Relaxed structures from a DFT study of interstitial H at the Σ9 (221)[1-10] symmetric tilt grain boundary in CsCl-type RuAl

They can include metastable forms and reference structures, such as a clean host or a free molecule. Learned potentials proposed many of the starting structures, and made any amorphous part.

A bicrystal and its third vector (Al72HRu72), relaxed in r2SCAN:
145
Lattice="6.328 6.328 0.0082 -6.328 6.328 -0.0016 0.019 0.0127 24.4606" pbc="T T T"
Al 2.11 9.145 0.013
Ru -4.217 7.875 1.262
Ru -0.002 7.875 1.264
Ru 4.221 7.874 1.266
Al -2.109 6.267 1.66
Al 2.11 6.268 1.668
Al 0.002 12.594 1.668
Ru -4.218 4.906 2.181
Ru 0.001 4.907 2.177
Ru 4.22 4.906 2.189
Al -2.109 3.624 2.64
Al 2.11 3.623 2.648
Al 0.002 9.95 2.649
Ru 0.001 2.114 2.924
Ru -2.109 8.444 2.933
Ru 2.111 8.442 2.936
Al -4.218 7.01 3.679
Al 0.001 7.01 3.68
Al 4.22 7.009 3.684
Ru -2.109 5.637 4.157
Ru 2.112 5.636 4.164
Ru 0.001 11.963 4.164
Al 0.001 4.194 4.626
Al -2.107 10.521 4.644
Al 2.11 10.519 4.644
Ru -2.108 2.818 5.08
Ru 2.111 2.817 5.088
Ru 0.001 9.143 5.09
Al 0.002 1.447 5.541
Al -2.108 7.774 5.556
Al 2.112 7.773 5.556
Ru -4.219 6.328 6.104
Ru 0.002 6.328 6.106
Ru 4.222 6.328 6.112
Al -2.112 4.886 6.653
Al 2.115 4.884 6.659
Al 0.002 11.205 6.658
Ru 0 3.519 7.096
Ru -2.107 9.839 7.123
Ru 2.111 9.835 7.124
Al -2.11 2.138 7.561
Al 2.109 2.137 7.566
Al 0.001 8.46 7.574
Ru -0.002 0.688 8.036
Ru -2.117 7.023 8.059
Ru 2.114 7.018 8.056
Al -4.227 5.635 8.52
Al 4.224 5.644 8.548
Al -0.004 5.651 8.525
Ru -2.111 4.223 9.269
Ru 2.109 4.223 9.258
Ru 0 10.538 9.268
Al -0.03 2.721 9.493
Al -2.104 9.04 9.569
Al 2.114 9.037 9.568
Ru -4.216 7.739 10.022
Ru 0.01 7.753 10.035
Ru 4.232 7.757 10.033
Al -0.004 0.032 10.54
Al -2.08 6.391 10.558
Al 2.122 6.395 10.554
Ru -4.193 4.78 10.95
Ru 0.019 4.795 10.949
H 1.273 2.646 11.02
Ru 4.194 4.777 10.972
Al 0.025 9.851 12.15
Ru 0.064 2.134 12.2
Al -2.075 3.515 12.222
Al -4.17 6.913 12.226
Al 4.236 6.946 12.225
Al 0.025 6.961 12.232
Ru -2.095 8.465 12.223
Ru 2.135 8.458 12.231
Al 2.167 3.54 12.743
Ru -4.188 4.782 13.5
Ru -0.01 4.826 13.482
Ru 4.317 4.819 13.505
Al 0.045 0.092 13.901
Al -2.079 6.414 13.909
Al 2.145 6.385 13.926
Ru -4.181 7.761 14.416
Ru 0.031 7.777 14.426
Ru 4.266 7.781 14.412
Al 0.058 2.752 14.879
Al 2.149 9.041 14.89
Al -2.089 9.071 14.89
Ru -2.078 4.233 15.174
Ru 0.047 10.561 15.178
Ru 2.152 4.256 15.275
Al -4.18 5.666 15.918
Al 0.037 5.674 15.912
Al 4.259 5.68 15.926
Ru 0.04 0.724 16.395
Ru -2.073 7.048 16.405
Ru 2.148 7.05 16.415
Al -2.069 2.161 16.874
Al 2.148 2.16 16.886
Al 0.036 8.49 16.886
Ru 0.036 3.537 17.331
Ru -2.07 9.867 17.339
Ru 2.148 9.865 17.338
Al -2.071 4.908 17.79
Al 2.147 4.916 17.826
Al 0.038 11.238 17.797
Ru -4.181 6.355 18.35
Ru 0.034 6.356 18.352
Ru 4.26 6.358 18.354
Al 0.038 1.474 18.896
Al -2.071 7.802 18.902
Al 2.147 7.8 18.909
Ru -2.074 2.844 19.361
Ru 2.148 2.84 19.373
Ru 0.04 9.173 19.37
Al -4.181 4.22 19.807
Al 0.038 4.219 19.807
Al -2.072 10.548 19.815
Ru -2.071 5.662 20.286
Ru 2.147 5.664 20.303
Ru 0.038 11.99 20.295
Al -4.18 7.033 20.777
Al 0.037 7.037 20.778
Al 4.258 7.037 20.78
Ru 0.039 2.142 21.515
Ru -2.071 8.469 21.521
Ru 2.147 8.47 21.528
Al -2.07 3.649 21.803
Al 2.148 3.648 21.813
Al 0.037 9.978 21.811
Ru -4.181 4.932 22.263
Ru 0.038 4.933 22.262
Ru 4.257 4.932 22.273
Al -2.071 6.294 22.782
Al 2.148 6.293 22.796
Al 0.037 12.622 22.791
Ru -4.181 7.9 23.193
Ru 0.041 7.902 23.194
Ru 4.255 7.902 23.196
Al 0.02 2.829 24.45
Ru -2.09 4.224 24.452
Ru 2.129 4.224 24.461
Al -4.199 5.733 24.452
Al 0.018 5.735 24.45
Al 4.239 5.734 24.461
Al -2.09 9.157 24.452
Ru 0.02 10.552 24.46
